Relaxed structures: P21/c MoO2(010) on Pn-3m SiC2N4(111)

3 cells of MoO2(010) on 1 of SiC2N4(111), with [10-1] along [10-1]; the film is strained by −1.8% and −3.9% in the plane and +3.4% along its normal. The learned potential PET-MAD placed the film on the substrate, for up to three pairs of terminations. DFT then relaxed up to 6 Å on each side of the interface, with the rest of the substrate held and the rest of the film rigid, and the same atoms of each slab alone.

The interface (20 C, 30 Mo, 40 N, 60 O and 10 Si atoms), relaxed in r2SCAN+rVV10:
160
Lattice="9.3895 0 0 -4.6948 8.1316 0 0 0 44.8" pbc="T T F"
N 8.793 0.703 7.168
C 9.077 0.356 8.263
N -1.151 3.871 8.403
N 6.001 3.001 8.485
C 7.084 3.463 8.467
N 1.425 5.08 8.619
Si -0.212 5.194 8.639
N -0.926 6.671 8.641
N 3.278 3.529 8.686
C 2.34 4.25 8.665
C -0.659 7.87 8.741
N 4.189 0.91 8.796
Si 4.546 2.525 9.236
N -4.589 8.114 9.402
N 4.724 2.707 10.853
Si 0.005 -0.001 11.036
N -0.004 1.574 11.673
N -3.327 7.349 11.678
N 3.327 7.348 11.668
C 0 2.711 12.05
C 4.695 2.711 12.05
C -2.347 6.776 12.05
C 2.347 6.776 12.05
N 0 3.844 12.451
N -1.366 6.21 12.451
N 1.366 6.21 12.451
Si 0 5.421 13.008
N 4.695 2.711 13.252
N 0 5.421 14.681
Si 4.695 2.711 14.925
N 3.329 1.922 15.483
N 6.061 1.922 15.483
N 4.695 4.288 15.483
C 2.347 1.355 15.883
C 7.042 1.355 15.883
C 0 5.421 15.883
C 4.695 5.421 15.883
N 1.366 0.789 16.284
N 8.024 0.789 16.284
N 4.695 6.554 16.284
Si 0 0 16.842
N 0 5.421 17.085
N 0 0 18.515
Si 0 5.421 18.758
N -1.366 4.632 19.316
N 1.366 4.632 19.316
N 0 6.998 19.316
C 0 0 19.717
C 4.695 0 19.717
C -2.347 4.066 19.717
C 2.347 4.066 19.717
N 3.316 3.495 20.148
N 6.056 3.482 20.074
N 4.682 1.121 20.158
Si 4.7 2.715 20.698
N 4.69 8.075 20.915
N 2.336 7.274 22.215
N 4.778 2.765 22.391
Si 3.845 8.03 22.381
N -2.45 5.986 22.695
C 1.315 6.852 22.698
N 8.323 1.519 22.79
C -0.85 2.7 22.788
N -0.651 3.896 22.765
C -3.46 6.564 23.025
N 0.269 6.467 23.164
C 5.316 3.113 23.419
Si -1.019 5.407 23.41
N 4.901 7.117 23.369
N 5.833 3.429 24.472
O 2.668 2.482 24.931
O 2.494 5.174 24.905
O -1.973 7.862 24.947
O -1.332 5.273 25.036
O 2.75 8.001 25.049
O -0.977 2.474 25.391
Mo 7.03 3.644 26.03
Mo 2.372 6.487 26.23
Mo 2.359 1.141 26.267
Mo 7.291 1.251 26.343
Mo 2.447 3.813 26.308
Mo -2.125 6.646 26.345
O 6.023 5.241 26.933
O -3.513 7.874 27.035
O 1.271 7.914 27.044
O 1.22 2.53 27.091
O 1.201 5.129 27.074
O 5.954 2.422 27.169
O 3.61 6.535 27.587
O 3.602 1.119 27.652
O 3.776 3.85 27.665
O -1.159 3.862 27.684
O -0.963 6.604 27.749
O 8.384 1.137 27.838
Mo 4.756 2.352 28.728
Mo 0.08 2.662 28.715
Mo 4.849 5.345 28.655
Mo 0.154 8.076 28.71
Mo 0.006 5.047 28.754
Mo 4.734 7.754 28.756
O 1.113 1.093 29.624
O 5.824 3.833 29.628
O 1.127 6.521 29.624
O 1.25 3.886 29.739
O -3.406 6.578 29.715
O 5.964 1.173 29.752
O 3.598 5.228 30.133
O -1.092 2.523 30.197
O -1.084 7.945 30.173
O 3.455 2.458 30.255
O -1.221 5.16 30.273
O 3.477 7.867 30.261
Mo 2.379 0.993 31.181
Mo 7.202 1.268 31.246
Mo 7.074 3.703 31.181
Mo 2.507 3.979 31.246
Mo 2.379 6.414 31.181
Mo -2.188 6.689 31.246
O 1.449 2.516 32.214
O 6.144 5.227 32.214
O 1.449 7.937 32.214
O 6.015 2.459 32.299
O 1.32 5.169 32.299
O -3.375 7.88 32.299
O 3.654 1.092 32.672
O -1.041 3.802 32.672
O 3.654 6.513 32.672
O 8.477 1.164 32.784
O 3.782 3.874 32.784
O -0.913 6.585 32.784
Mo 4.757 2.346 33.732
Mo 0.163 2.619 33.674
Mo 0.062 5.056 33.732
Mo 4.857 5.33 33.674
Mo 4.757 7.767 33.732
Mo 0.163 8.04 33.674
O 1.126 1.091 34.755
O 5.944 1.165 34.817
O 5.821 3.801 34.755
O 1.249 3.875 34.817
O 1.126 6.512 34.755
O -3.445 6.586 34.817
O -1.04 2.525 35.287
O 3.655 5.236 35.287
O -1.04 7.946 35.287
O 3.557 2.465 35.371
O -1.138 5.175 35.371
O 3.557 7.886 35.371
Mo 2.376 1.062 36.147
Mo 7.071 3.773 36.147
Mo 2.376 6.483 36.147
Mo 7.156 1.24 36.221
Mo 2.461 3.95 36.221
Mo -2.234 6.661 36.221
O 1.874 2.488 37.318
O -2.821 5.198 37.318
O 1.874 7.909 37.318
O 7.016 2.536 37.596
O 2.322 5.247 37.596
O -2.373 7.957 37.596

The slab of Pn-3m SiC2N4(111) alone (20 C, 40 N and 10 Si atoms), relaxed in r2SCAN+rVV10:
70
Lattice="9.3895 0 0 -4.6948 8.1316 0 0 0 30.24" pbc="T T F"
N 8.793 0.703 6.843
C 9.077 0.356 7.939
C 7.084 3.463 8.143
N -1.151 3.871 8.079
N 6.001 3.001 8.16
C 2.34 4.25 8.341
N 1.425 5.08 8.294
Si -0.212 5.194 8.315
N -0.926 6.671 8.316
N 3.278 3.529 8.361
C -0.659 7.87 8.416
N 4.189 0.91 8.472
Si 4.546 2.525 8.911
N -4.589 8.114 9.078
N 4.724 2.707 10.528
Si 0.005 -0.001 10.711
N -0.004 1.574 11.348
N 3.327 7.348 11.343
N -3.327 7.349 11.354
C 0 2.711 11.726
C 4.695 2.711 11.726
C -2.347 6.776 11.726
C 2.347 6.776 11.726
N 0 3.844 12.126
N -1.366 6.21 12.126
N 1.366 6.21 12.126
Si 0 5.421 12.684
N 4.695 2.711 12.928
N 0 5.421 14.357
Si 4.695 2.711 14.601
N 3.329 1.922 15.158
N 6.061 1.922 15.158
N 4.695 4.288 15.158
C 2.347 1.355 15.559
C 7.042 1.355 15.559
C 0 5.421 15.559
C 4.695 5.421 15.559
N 1.366 0.789 15.96
N 8.024 0.789 15.96
N 4.695 6.554 15.96
Si 0 0 16.517
N 0 5.421 16.761
N 0 0 18.19
Si 0 5.421 18.434
N -1.366 4.632 18.992
N 1.366 4.632 18.992
N 0 6.998 18.992
C 0 0 19.392
C 4.695 0 19.392
C -2.347 4.066 19.392
C 2.347 4.066 19.392
N 6.021 3.476 19.615
N 4.674 1.105 19.892
N 3.294 3.494 19.891
Si 4.73 2.731 20.389
N 4.445 7.987 20.556
N -0.548 3.292 21.767
N -2.125 6.022 21.772
N 5.109 2.952 22.062
Si 3.837 7.641 22.09
C -0.767 2.183 22.237
C -3.194 6.387 22.245
N 2.361 6.789 22.288
Si -1.161 4.758 22.451
C 1.33 6.194 22.554
N 8.406 1.094 22.73
C 6.006 3.471 22.712
N 5.146 6.746 22.739
N 0.303 5.602 22.841
N 6.902 3.99 23.37

The strained slab of P21/c MoO2(010) alone (30 Mo and 60 O atoms), relaxed in r2SCAN+rVV10:
90
Lattice="9.3895 0 0 -4.6948 8.1316 0 0 0 25.92" pbc="T T F"
O 2.765 2.537 6.745
O 7.457 2.493 6.74
O -1.93 5.247 6.745
O 2.762 5.204 6.74
O -1.933 7.914 6.74
O 2.765 7.958 6.746
Mo 2.326 1.155 8.013
Mo 7.021 3.865 8.013
Mo 2.326 6.575 8.013
Mo 7.116 1.166 8.082
Mo 2.421 3.877 8.082
Mo -2.273 6.587 8.082
O 5.785 2.473 8.727
O 1.078 2.559 8.661
O 1.091 5.184 8.727
O 5.773 5.27 8.661
O -3.604 7.894 8.727
O 1.078 7.981 8.661
O 3.488 1.156 9.437
O -1.207 3.866 9.437
O 3.488 6.577 9.437
O 8.353 1.162 9.491
O 3.658 3.872 9.491
O -1.036 6.583 9.491
Mo 0.081 2.674 10.44
Mo 4.776 5.384 10.439
Mo 0.081 8.095 10.44
Mo 4.698 2.372 10.488
Mo 0.004 5.083 10.488
Mo 4.698 7.793 10.488
O 1.101 1.132 11.342
O 5.796 3.843 11.342
O 1.101 6.553 11.342
O 5.946 1.193 11.447
O 1.252 3.903 11.447
O -3.443 6.614 11.447
O -1.112 2.545 11.914
O 3.582 5.255 11.914
O -1.112 7.966 11.914
O 3.453 2.473 11.997
O -1.242 5.183 11.997
O 3.453 7.894 11.997
Mo 2.349 1.015 12.918
Mo 7.043 3.726 12.918
Mo 2.349 6.436 12.918
Mo 7.171 1.291 12.983
Mo 2.477 4.001 12.983
Mo -2.218 6.712 12.983
O 1.419 2.539 13.951
O 5.984 2.481 14.036
O 1.29 5.192 14.036
O 6.114 5.249 13.951
O -3.405 7.902 14.036
O 1.419 7.96 13.951
O 3.623 1.114 14.41
O -1.071 3.825 14.41
O 3.623 6.535 14.41
O 8.447 1.186 14.521
O 3.752 3.897 14.521
O -0.943 6.607 14.521
Mo 0.132 2.642 15.411
Mo 4.827 5.352 15.411
Mo 0.132 8.063 15.411
Mo 4.727 2.368 15.469
Mo 0.032 5.079 15.469
Mo 4.727 7.789 15.469
O 1.096 1.113 16.492
O 5.79 3.824 16.492
O 1.096 6.534 16.492
O 5.914 1.187 16.554
O 1.219 3.898 16.554
O -3.476 6.608 16.554
O -1.07 2.548 17.024
O 3.625 5.258 17.024
O -1.07 7.969 17.024
O 3.527 2.487 17.108
O -1.168 5.198 17.108
O 3.526 7.908 17.108
Mo 2.345 1.085 17.884
Mo 7.04 3.795 17.884
Mo 2.346 6.505 17.884
Mo 7.126 1.262 17.958
Mo 2.431 3.973 17.958
Mo -2.264 6.683 17.958
O 1.844 2.51 19.055
O -2.851 5.221 19.055
O 1.844 7.931 19.055
O 6.986 2.558 19.333
O 2.291 5.269 19.333
O -2.403 7.979 19.333
